Relaxed structures: NaBa2Ta3O9

In NaBa2Ta3O9, one O atom in 18 (4-fold site) was replaced by N or S. All runs used one cell of 30 atoms, in which the atoms and the lattice relaxed.

NaBa2Ta3O9 (P-3m1), relaxed in HSE06:
{"group": "P-3m1", "cell": {"a": 5.711, "c": 6.995}, "sites": [["Ba", "2d", "1/3", "2/3", 0.3279], ["Na", "1a", 0, 0, 0], ["O", "3e", 0, 0.5, 0], ["O", "6i", 0.1671, 0.3341, 0.6662], ["Ta", "1b", 0, 0, 0.5], ["Ta", "2d", "1/3", "2/3", 0.8363]]}

N substituting for O (4-fold site) in NaBa2Ta3O9 (P-3m1), 1 in 18, relaxed in r2SCAN:
{"group": "C2/m", "cell": {"a": 9.944, "b": 5.707, "c": 14.057, "beta": 90.22}, "sites": [["Ba", "4i", 0.1665, 0.5, 0.164], ["Ba", "4i", 0.1679, 0.5, 0.6654], ["N", "2b", 0, 0.5, 0], ["Na", "2a", 0, 0, 0], ["Na", "2c", 0, 0, 0.5], ["O", "2d", 0, 0.5, 0.5], ["O", "4e", 0.25, 0.25, 0], ["O", "4f", 0.25, 0.25, 0.5], ["O", "4i", 0.1622, 0, 0.1688], ["O", "4i", 0.1677, 0, 0.665], ["O", "8j", 0.0825, 0.2504, 0.3341], ["O", "8j", 0.0868, 0.2507, 0.8301], ["Ta", "4i", 0.0004, 0, 0.7499], ["Ta", "4i", 0.1607, 0.5, 0.9217], ["Ta", "4i", 0.1663, 0.5, 0.4188]]}

N substituting for O (4-fold site) in NaBa2Ta3O9 (P-3m1), 1 in 18, relaxed in PBEsol:
{"group": "C2/m", "cell": {"a": 9.907, "b": 5.686, "c": 14.007, "beta": 90.23}, "sites": [["Ba", "4i", 0.1658, 0.5, 0.1635], ["Ba", "4i", 0.1681, 0.5, 0.6655], ["N", "2b", 0, 0.5, 0], ["Na", "2a", 0, 0, 0], ["Na", "2c", 0, 0, 0.5], ["O", "2d", 0, 0.5, 0.5], ["O", "4e", 0.25, 0.25, 0], ["O", "4f", 0.25, 0.25, 0.5], ["O", "4i", 0.1625, 0, 0.1687], ["O", "4i", 0.1678, 0, 0.6651], ["O", "8j", 0.0826, 0.2507, 0.3339], ["O", "8j", 0.0872, 0.251, 0.8298], ["Ta", "4i", 0.0008, 0, 0.7498], ["Ta", "4i", 0.1614, 0.5, 0.9211], ["Ta", "4i", 0.1662, 0.5, 0.4186]]}

N substituting for O (4-fold site) in NaBa2Ta3O9 (P-3m1), 1 in 18, relaxed in HSE06:
{"group": "C2/m", "cell": {"a": 9.921, "b": 5.696, "c": 14.027, "beta": 90.21}, "sites": [["Ba", "4i", 0.1661, 0.5, 0.1636], ["Ba", "4i", 0.1681, 0.5, 0.6655], ["N", "2b", 0, 0.5, 0], ["Na", "2a", 0, 0, 0], ["Na", "2c", 0, 0, 0.5], ["O", "2d", 0, 0.5, 0.5], ["O", "4e", 0.25, 0.25, 0], ["O", "4f", 0.25, 0.25, 0.5], ["O", "4i", 0.1623, 0, 0.169], ["O", "4i", 0.1679, 0, 0.665], ["O", "8j", 0.0824, 0.2504, 0.334], ["O", "8j", 0.0868, 0.2507, 0.8301], ["Ta", "4i", 0.0004, 0, 0.7498], ["Ta", "4i", 0.1608, 0.5, 0.9215], ["Ta", "4i", 0.1663, 0.5, 0.4188]]}

S substituting for O (4-fold site) in NaBa2Ta3O9 (P-3m1), 1 in 18, relaxed in r2SCAN:
30
Lattice="5.7028 0 0 -2.8514 5.0488 0.0825 0 0.2331 14.2255" pbc="T T T"
Na 0.371 0.006 0.011
S 3.329 0.006 0.011
O -1.503 2.757 0.093
Ta 2.817 1.951 1.31
O 2.751 3.633 2.446
O 1.413 1.047 2.502
Ba -0.051 3.515 2.537
O 4.227 1.176 2.588
Ta -0.047 0.204 3.624
O -1.472 4.342 4.844
O -0.011 1.835 4.862
Ba 2.807 1.839 4.871
O 1.378 4.372 4.858
Ta -0.041 3.507 6.038
O 2.784 0.123 7.124
Na 5.664 0.123 7.124
O 4.241 2.628 7.158
O 1.39 2.666 7.172
Ta 2.81 1.788 8.293
O 4.23 0.923 9.472
O 1.379 0.952 9.487
Ba -0.044 3.456 9.459
O 2.841 3.46 9.469
Ta 2.804 5.091 10.706
O 1.376 4.119 11.742
Ba 2.801 1.78 11.793
O -1.439 4.248 11.829
O -0.1 1.661 11.885
Ta -0.035 3.343 13.021
O 1.348 2.538 14.238

S substituting for O (4-fold site) in NaBa2Ta3O9 (P-3m1), 1 in 18, relaxed in PBEsol:
30
Lattice="5.6822 0 0 -2.8411 5.0283 0.0809 0 0.2284 14.166" pbc="T T T"
Na 0.361 0.006 0.011
S 3.311 0.006 0.011
O -1.491 2.739 0.096
Ta 2.806 1.945 1.309
O 2.738 3.622 2.432
O 1.409 1.046 2.492
Ba -0.051 3.501 2.526
O 4.211 1.175 2.578
Ta -0.046 0.204 3.609
O -0.008 1.827 4.838
O -1.466 4.321 4.817
O 1.372 4.354 4.833
Ba 2.797 1.829 4.852
Ta -0.041 3.491 6.008
O 2.771 0.121 7.094
Na 5.644 0.12 7.094
O 4.227 2.614 7.127
O 1.386 2.655 7.142
Ta 2.8 1.778 8.261
O 4.213 0.915 9.436
Ba -0.044 3.44 9.417
O 2.834 3.442 9.431
O 1.375 0.949 9.452
Ta 2.795 5.066 10.66
Ba 2.791 1.769 11.743
O 1.37 4.094 11.692
O -0.103 1.647 11.837
O -1.432 4.223 11.777
Ta -0.035 3.324 12.96
O 1.35 2.531 14.173

S substituting for O (4-fold site) in NaBa2Ta3O9 (P-3m1), 1 in 18, relaxed in HSE06:
30
Lattice="5.6903 0 0 -2.8451 5.0403 0.0837 0 0.2366 14.1924" pbc="T T T"
Na 0.349 0.006 0.011
S 3.291 0.006 0.011
O -1.495 2.734 0.09
Ta 2.811 1.951 1.31
O 2.75 3.632 2.443
O 1.409 1.055 2.502
Ba -0.049 3.512 2.534
O 4.22 1.175 2.581
Ta -0.045 0.207 3.616
O -1.467 4.341 4.834
O 1.377 4.368 4.847
O -0.012 1.837 4.851
Ba 2.803 1.838 4.863
Ta -0.039 3.503 6.024
O 2.782 0.125 7.107
Na 5.653 0.125 7.107
O 4.233 2.629 7.143
O 1.388 2.661 7.155
Ta 2.806 1.787 8.275
Ba -0.042 3.451 9.436
O 2.833 3.453 9.448
O 1.378 0.949 9.465
O 4.222 0.922 9.451
Ta 2.8 5.083 10.683
O 1.375 4.115 11.718
Ba 2.796 1.777 11.765
O -1.436 4.235 11.797
O -0.095 1.658 11.856
Ta -0.034 3.339 12.989
O 1.35 2.555 14.209
